Relaxed crystal structures

YCuSeS (P3m1), relaxed in HSE06:
{"group": "P3m1", "cell": {"a": 4.047, "c": 6.247}, "sites": [["Y", "1a", 0, 0, 0], ["Cu", "1b", "1/3", "2/3", 0.4186], ["Se", "1c", "2/3", "1/3", 0.2811], ["S", "1b", "1/3", "2/3", 0.7867]]}

Y2Cu2Se (R-3m), relaxed in HSE06:
{"group": "R-3m", "cell": {"a": 4.061, "c": 22.352}, "sites": [["Y", "6c", 0, 0, 0.4131], ["Cu", "6c", 0, 0, 0.1704], ["Se", "3a", 0, 0, 0]]}

YCuOSe (P4/nmm), relaxed in HSE06:
{"group": "P4/nmm", "origin": 2, "cell": {"a": 3.875, "c": 8.779}, "sites": [["Y", "2c", 0.25, 0.25, 0.3744], ["Cu", "2a", 0.75, 0.25, 0], ["O", "2b", 0.75, 0.25, 0.5], ["Se", "2c", 0.25, 0.25, 0.8168]]}

Y5CuS4 (C2/m), relaxed in HSE06:
{"group": "C2/m", "cell": {"a": 13.156, "b": 3.875, "c": 9.712, "beta": 120.07}, "sites": [["Y", "2a", 0, 0, 0], ["Y", "4i", 0.197, 0, 0.7967], ["Y", "4i", 0.3984, 0, 0.602], ["Cu", "2c", 0, 0, 0.5], ["S", "4i", 0.1986, 0, 0.2961], ["S", "4i", 0.3973, 0, 0.0923]]}

Y5CuS4 (I4/m), relaxed in HSE06:
{"group": "I4/m", "cell": {"a": 8.75, "c": 5.582}, "sites": [["Cu", "2a", 0, 0, 0], ["Y", "2b", 0, 0, 0.5], ["Y", "8h", 0.3006, 0.1015, 0], ["S", "8h", 0.1966, 0.4019, 0]]}

Y4CuS3 (Pm-3m), relaxed in HSE06:
{"group": "Pm-3m", "cell": {"a": 5.572}, "sites": [["Cu", "1a", 0, 0, 0], ["Y", "1b", 0.5, 0.5, 0.5], ["Y", "3d", 0.5, 0, 0], ["S", "3c", 0, 0.5, 0.5]]}

Y4CuTe3 (R-3m), relaxed in HSE06:
{"group": "R-3m", "cell": {"a": 4.211, "c": 43.357}, "sites": [["Cu", "3a", 0, 0, 0], ["Y", "6c", 0, 0, 0.1227], ["Y", "6c", 0, 0, 0.3696], ["Te", "6c", 0, 0, 0.2524], ["Te", "3b", 0, 0, 0.5]]}
